Relaxed structures: P63/mmc PtSn(10-10) on Fm-3m TaN(100)

3 cells of PtSn(10-10) on 7 of TaN(100), with [1-213] along [01-3]; the film is strained by +4.0% and −4.3% in the plane and −0.1% along its normal. The learned potential PET-MAD placed the film on the substrate, for up to three pairs of terminations. DFT then relaxed up to 6 Å on each side of the interface, with the rest of the substrate held and the rest of the film rigid, and the same atoms of each slab alone.

The interface (42 N, 24 Pt, 24 Sn and 42 Ta atoms), relaxed in r2SCAN+rVV10:
132
Lattice="3.1032 6.2063 0 -9.3095 3.1032 0 0 0 40.32" pbc="T T F"
N -6.484 3.003 7.012
N -3.381 3.003 7.012
N -0.277 3.003 7.012
N -6.484 6.106 7.012
N -3.381 6.106 7.012
N -0.277 6.106 7.012
N 2.826 6.106 7.012
Ta -1.831 1.448 7.373
Ta -8.037 4.551 7.373
Ta -4.934 4.551 7.373
Ta -1.831 4.551 7.373
Ta 1.272 4.551 7.373
Ta -4.934 7.654 7.373
Ta -1.831 7.654 7.373
Ta -6.444 3.025 9.298
Ta -3.341 3.025 9.298
Ta -0.238 3.025 9.298
Ta -6.444 6.128 9.298
Ta -3.341 6.128 9.298
Ta -0.238 6.128 9.298
Ta 2.865 6.128 9.298
N -1.789 1.476 9.549
N -7.995 4.58 9.549
N -4.892 4.58 9.549
N -1.789 4.58 9.549
N 1.314 4.58 9.549
N -4.892 7.683 9.549
N -1.789 7.683 9.549
N -6.507 3.011 11.553
N -3.404 3.011 11.553
N -0.301 3.011 11.553
N -6.507 6.114 11.553
N -3.404 6.114 11.553
N -0.301 6.114 11.553
N 2.802 6.114 11.553
Ta -1.844 1.462 11.764
Ta -8.05 4.565 11.764
Ta -4.947 4.565 11.764
Ta -1.844 4.565 11.764
Ta 1.259 4.565 11.764
Ta -4.947 7.668 11.764
Ta -1.844 7.668 11.764
Ta -9.27 3.121 13.75
Ta -6.142 3.146 13.729
Ta 0.037 3.122 13.748
Ta -3.04 6.248 13.739
Ta 0.023 6.265 13.738
Ta -3.075 3.134 13.755
Ta -6.191 6.24 13.76
N -1.532 1.578 14.037
N -7.727 4.67 14.029
N -4.604 4.704 14.008
N -1.525 4.674 14.031
N 1.56 4.702 13.983
N -4.611 7.78 13.997
N -4.63 1.588 14.085
N -6.263 3.125 15.935
N -0.097 2.989 16.011
N -0.071 6.229 16.035
N 3.025 6.166 15.993
N -6.231 6.275 16.014
N -3.119 3.141 16.084
N -3.115 6.12 16.09
Ta -4.797 4.615 16.2
Ta -1.476 4.616 16.245
Ta 1.398 4.588 16.166
Ta -7.829 4.657 16.227
Ta -4.599 7.784 16.183
Ta -1.668 1.503 16.255
Ta -1.648 7.767 16.301
Ta -9.294 3.122 18.21
Ta -6.294 6.112 18.202
Ta -6.184 3.14 18.258
Ta 0.18 3.056 18.265
N -4.558 4.63 18.308
N -1.579 4.632 18.326
N 1.536 4.738 18.286
Ta -3.214 6.338 18.305
Ta 0.007 6.38 18.336
N -1.45 1.636 18.442
N -4.754 7.731 18.405
Ta -3.191 2.87 18.499
N -7.758 4.562 18.525
N -1.69 7.717 18.601
Sn -1.448 4.708 20.625
Sn -5.684 3.747 20.932
Sn 2.736 5.724 20.938
Pt -3.219 2.906 21.294
Pt 0.273 6.538 21.339
Pt -3.746 5.576 21.53
Pt 0.851 3.877 21.571
Pt -7.979 4.472 22
Pt -4.264 8.085 21.956
Sn -1.08 2.091 22.763
Sn -6.1 6.271 22.781
Sn -1.871 7.351 22.758
Sn -3.516 4.181 23.944
Sn 0.603 5.265 23.95
Sn -7.663 3.156 24.271
Pt -1.709 6.008 25.144
Pt -0.715 0.843 25.222
Pt -5.304 2.386 25.224
Pt -1.204 3.428 25.154
Pt -5.798 5 25.204
Pt -6.429 7.538 25.202
Sn -3.009 1.613 26.346
Sn 1.129 2.647 26.346
Sn -4.043 6.785 26.346
Sn -5.595 3.682 27.592
Sn -1.457 4.716 27.592
Sn 2.681 5.75 27.592
Pt -3.264 2.906 28.734
Pt 0.874 3.941 28.734
Pt -7.926 4.457 28.737
Pt -3.789 5.491 28.737
Pt 0.349 6.525 28.737
Pt -4.298 8.078 28.734
Sn -0.941 2.133 29.884
Sn -6.112 6.271 29.884
Sn -1.975 7.305 29.884
Sn -7.666 3.163 31.136
Sn -3.528 4.197 31.136
Sn 0.609 5.232 31.136
Pt -0.689 0.822 32.239
Pt -5.337 2.411 32.246
Pt -1.199 3.445 32.246
Pt -5.861 4.96 32.239
Pt -1.723 5.994 32.239
Pt -6.371 7.583 32.246
Sn -3.011 1.612 33.283
Sn 1.126 2.647 33.283
Sn -4.046 6.784 33.283

The slab of Fm-3m TaN(100) alone (42 N and 42 Ta atoms), relaxed in r2SCAN+rVV10:
84
Lattice="3.1032 6.2063 0 -9.3095 3.1032 0 0 0 25.6" pbc="T T F"
N -6.484 3.003 7.026
N -3.381 3.003 7.026
N -0.277 3.003 7.026
N -6.484 6.106 7.026
N -3.381 6.106 7.026
N -0.277 6.106 7.026
N 2.826 6.106 7.026
Ta -1.831 1.448 7.387
Ta -8.037 4.551 7.387
Ta -4.934 4.551 7.387
Ta -1.831 4.551 7.387
Ta 1.272 4.551 7.387
Ta -4.934 7.654 7.387
Ta -1.831 7.654 7.387
Ta -6.444 3.025 9.312
Ta -3.341 3.025 9.312
Ta -0.238 3.025 9.312
Ta -6.444 6.128 9.312
Ta -3.341 6.128 9.312
Ta -0.238 6.128 9.312
Ta 2.865 6.128 9.312
N -1.789 1.476 9.564
N -7.995 4.58 9.564
N -4.892 4.58 9.564
N -1.789 4.58 9.564
N 1.314 4.58 9.564
N -4.892 7.683 9.564
N -1.789 7.683 9.564
N -6.507 3.011 11.567
N -3.404 3.011 11.567
N -0.301 3.011 11.567
N -6.507 6.114 11.567
N -3.404 6.114 11.567
N -0.301 6.114 11.567
N 2.802 6.114 11.567
Ta -1.844 1.462 11.779
Ta -8.05 4.565 11.779
Ta -4.947 4.565 11.779
Ta -1.844 4.565 11.779
Ta 1.259 4.565 11.779
Ta -4.947 7.668 11.779
Ta -1.844 7.668 11.779
Ta -9.273 3.151 13.749
Ta -3.064 3.15 13.748
Ta -6.166 6.253 13.749
Ta 0.039 6.252 13.75
Ta -6.167 3.148 13.751
Ta 0.039 3.151 13.751
Ta -3.065 6.255 13.751
N -4.625 1.595 14.064
N -1.525 1.597 14.063
N -7.73 4.699 14.062
N -4.626 4.699 14.062
N -1.526 4.701 14.063
N 1.581 4.697 14.063
N -4.629 7.805 14.063
N -6.255 3.101 16.029
N -3.154 3.106 16.024
N -0.051 3.106 16.029
N -6.255 6.203 16.024
N -3.156 6.213 16.027
N -0.047 6.201 16.025
N 3.051 6.213 16.025
Ta -1.614 1.554 16.271
Ta -7.813 4.655 16.272
Ta -4.708 4.655 16.271
Ta -1.611 4.658 16.272
Ta 1.503 4.653 16.271
Ta -4.719 7.762 16.271
Ta -1.603 7.756 16.272
Ta -0.001 0.018 18.19
Ta -6.208 3.122 18.19
Ta -3.106 3.119 18.19
Ta 0 3.119 18.191
Ta -6.21 6.222 18.189
Ta -3.103 6.223 18.19
Ta -0.003 6.224 18.19
N -4.666 1.57 18.599
N -1.559 1.568 18.595
N -7.767 4.671 18.599
N -4.665 4.673 18.596
N -1.559 4.669 18.597
N 1.541 4.674 18.596
N -4.662 7.773 18.594

The strained slab of P63/mmc PtSn(10-10) alone (24 Pt and 24 Sn atoms), relaxed in r2SCAN+rVV10:
48
Lattice="3.1032 6.2063 0 -9.3095 3.1032 0 0 0 25.92" pbc="T T F"
Sn -5.945 3.719 6.703
Sn -1.808 4.754 6.703
Sn 2.33 5.788 6.703
Pt -3.616 2.934 7.722
Pt 0.522 3.968 7.722
Pt -8.275 4.505 7.721
Pt -4.137 5.54 7.722
Pt 0 6.574 7.721
Pt -4.65 8.106 7.722
Sn -1.291 2.168 8.774
Sn -6.462 6.305 8.774
Sn -2.325 7.34 8.774
Sn -8.013 3.202 10.085
Sn -3.876 4.237 10.085
Sn 0.262 5.271 10.085
Pt -1.028 0.883 11.177
Pt -5.689 2.418 11.177
Pt -1.551 3.452 11.177
Pt -6.2 5.021 11.177
Pt -2.062 6.055 11.177
Pt -6.723 7.59 11.177
Sn -3.358 1.65 12.335
Sn 0.779 2.685 12.335
Sn -4.393 6.822 12.335
Sn -5.944 3.719 13.582
Sn -1.806 4.754 13.582
Sn 2.331 5.788 13.582
Pt -3.613 2.944 14.724
Pt 0.524 3.978 14.724
Pt -8.276 4.494 14.727
Pt -4.138 5.529 14.727
Pt -0.001 6.563 14.727
Pt -4.648 8.116 14.724
Sn -1.29 2.171 15.873
Sn -6.462 6.308 15.873
Sn -2.325 7.343 15.873
Sn -8.015 3.201 17.125
Sn -3.878 4.235 17.125
Sn 0.26 5.269 17.125
Pt -1.038 0.86 18.229
Pt -5.686 2.448 18.235
Pt -1.549 3.483 18.235
Pt -6.21 4.997 18.229
Pt -2.073 6.032 18.229
Pt -6.721 7.62 18.235
Sn -3.361 1.65 19.272
Sn 0.777 2.684 19.272
Sn -4.395 6.822 19.272
